Relaxed structures: I4/mmm Ca4Bi2O(001) on Fm-3m K2PtCl6(100)

2 cells of Ca4Bi2O(001) on 1 of K2PtCl6(100), with [110] along [011]; the film is strained by +2.3% and +2.3% in the plane and −1.0% along its normal. The learned potential PET-MAD placed the film on the substrate, for up to three pairs of terminations. DFT then relaxed up to 6 Å on each side of the interface, with the rest of the substrate held and the rest of the film rigid, and the same atoms of each slab alone.

The interface (12 Bi, 24 Ca, 24 Cl, 8 K, 6 O and 4 Pt atoms), relaxed in r2SCAN+rVV10:
78
Lattice="6.8319 0 0 0 6.8319 0 0 0 57.6" pbc="T T F"
Cl 3.388 3.41 7.086
K 3.358 6.827 7.547
Pt 3.417 3.411 9.439
Cl 1.765 1.764 9.499
Cl 5.075 1.769 9.45
Cl 1.751 5.043 9.49
Cl 5.064 5.064 9.452
Cl 3.441 3.414 11.764
K 0.003 3.412 11.87
K 3.419 6.827 11.948
Cl 6.825 6.83 11.995
Pt 0 0 14.327
Cl 1.645 1.645 14.327
Cl 5.187 1.645 14.327
Cl 1.645 5.187 14.327
Cl 5.187 5.187 14.327
Cl 0 0 16.654
K 3.416 0 16.742
K 0 3.416 16.742
Cl 3.416 3.416 16.831
Cl 1.771 1.771 19.158
Cl 5.061 1.771 19.158
Pt 3.416 3.416 19.158
Cl 1.771 5.061 19.158
Cl 5.061 5.061 19.158
K 3.535 0.001 21.499
K 0.077 3.42 21.549
Cl 3.353 3.418 21.487
Cl 0.419 0 21.82
Cl 5.161 1.651 23.67
Cl 5.16 5.197 23.681
Pt 6.768 0.009 24.099
Cl 1.556 1.648 24.449
Cl 1.555 5.205 24.461
K 6.311 3.421 25.884
Cl 6.034 0.02 26.388
Ca 6.436 0.028 29.085
Ca 2.957 3.447 29.261
Bi 2.988 0.031 29.4
Bi 6.387 3.446 29.429
O 6.393 0.03 31.745
Ca 1.253 1.727 31.717
Ca 4.69 1.725 31.705
O 2.968 3.447 31.66
Ca 1.254 5.166 31.717
Ca 4.69 5.168 31.705
Bi 2.973 0.031 33.988
Bi 6.389 3.447 33.988
Ca 6.387 0.029 34.337
Ca 2.971 3.445 34.337
Ca 2.969 0.031 37.217
Ca 6.385 3.447 37.217
Bi 6.385 0.032 37.566
Bi 2.969 3.447 37.566
O 2.97 0.032 39.854
Ca 1.262 1.738 39.854
Ca 4.68 1.738 39.854
O 6.386 3.448 39.854
Ca 1.264 5.154 39.854
Ca 4.678 5.154 39.854
Bi 6.389 0.031 42.142
Bi 2.973 3.447 42.142
Ca 2.971 0.029 42.491
Ca 6.387 3.445 42.491
Ca 6.385 0.031 45.371
Ca 2.969 3.447 45.371
Bi 2.969 0.032 45.719
Bi 6.385 3.447 45.719
Ca 1.262 1.739 48.007
Ca 4.678 1.739 48.007
Ca 1.262 5.154 48.007
Ca 4.678 5.155 48.007
O 6.385 0.03 48.064
O 2.969 3.446 48.064
Bi 2.968 0.03 50.358
Bi 6.384 3.446 50.358
Ca 6.389 0.03 50.482
Ca 2.973 3.446 50.482

The strained slab of I4/mmm Ca4Bi2O(001) alone (12 Bi, 24 Ca and 6 O atoms), relaxed in r2SCAN+rVV10:
42
Lattice="6.8319 0 0 0 6.8319 0 0 0 34.56" pbc="T T F"
Ca 6.335 0.034 6.653
Ca 2.919 3.45 6.653
Bi 2.919 0.034 6.8
Bi 6.335 3.45 6.8
O 6.335 0.034 9.078
Ca 1.21 1.742 9.123
Ca 4.627 1.742 9.123
O 2.919 3.45 9.078
Ca 1.211 5.158 9.123
Ca 4.626 5.158 9.123
Bi 2.919 0.035 11.414
Bi 6.335 3.451 11.414
Ca 6.333 0.033 11.762
Ca 2.917 3.449 11.762
Ca 2.916 0.035 14.643
Ca 6.331 3.451 14.643
Bi 6.331 0.035 14.991
Bi 2.915 3.451 14.991
O 2.917 0.036 17.28
Ca 1.208 1.743 17.28
Ca 4.626 1.742 17.279
O 6.332 3.452 17.28
Ca 1.21 5.158 17.279
Ca 4.624 5.158 17.28
Bi 6.335 0.035 19.568
Bi 2.919 3.451 19.568
Ca 2.917 0.033 19.916
Ca 6.333 3.449 19.916
Ca 6.331 0.035 22.797
Ca 2.916 3.451 22.797
Bi 2.915 0.035 23.145
Bi 6.331 3.451 23.145
Ca 1.209 1.743 25.433
Ca 4.624 1.743 25.432
Ca 1.208 5.159 25.432
Ca 4.625 5.159 25.433
O 6.331 0.034 25.489
O 2.915 3.45 25.489
Bi 2.914 0.034 27.784
Bi 6.33 3.45 27.784
Ca 6.335 0.034 27.907
Ca 2.919 3.45 27.907
